Relaxed crystal structures

LaPtSi (P-6m2), relaxed in r2SCAN:
{"group": "P-6m2", "cell": {"a": 4.206, "c": 4.396}, "sites": [["La", "1a", 0, 0, 0], ["Pt", "1d", "1/3", "2/3", 0.5], ["Si", "1f", "2/3", "1/3", 0.5]]}

LaPdSi (P63/mmc), relaxed in r2SCAN:
{"group": "P6_3/mmc", "cell": {"a": 4.239, "c": 8.693}, "sites": [["La", "2a", 0, 0, 0], ["Pd", "2c", "1/3", "2/3", 0.25], ["Si", "2d", "1/3", "2/3", 0.75]]}

CePtSi (P63/mmc), relaxed in r2SCAN:
{"group": "P6_3/mmc", "cell": {"a": 4.217, "c": 8.268}, "sites": [["Ce", "2a", 0, 0, 0], ["Pt", "2c", "1/3", "2/3", 0.25], ["Si", "2d", "1/3", "2/3", 0.75]]}

YPtSi (P-6m2), relaxed in r2SCAN:
{"group": "P-6m2", "cell": {"a": 4.146, "c": 4.019}, "sites": [["Y", "1a", 0, 0, 0], ["Pt", "1d", "1/3", "2/3", 0.5], ["Si", "1f", "2/3", "1/3", 0.5]]}

ScPtSi (P-6m2), relaxed in r2SCAN:
{"group": "P-6m2", "cell": {"a": 4.205, "c": 6.522}, "sites": [["Sc", "1a", 0, 0, 0], ["Sc", "1b", 0, 0, 0.5], ["Pt", "2h", "1/3", "2/3", 0.2397], ["Si", "2i", "2/3", "1/3", 0.2864]]}

YPtSi (P63/mmc), relaxed in r2SCAN:
{"group": "P6_3/mmc", "cell": {"a": 4.121, "c": 8.161}, "sites": [["Y", "2a", 0, 0, 0], ["Pt", "2c", "1/3", "2/3", 0.25], ["Si", "2d", "1/3", "2/3", 0.75]]}

GdPtSi (P63/mmc), relaxed in r2SCAN:
{"group": "P6_3/mmc", "cell": {"a": 4.134, "c": 8.288}, "sites": [["Gd", "2a", 0, 0, 0], ["Pt", "2c", "1/3", "2/3", 0.25], ["Si", "2d", "1/3", "2/3", 0.75]]}
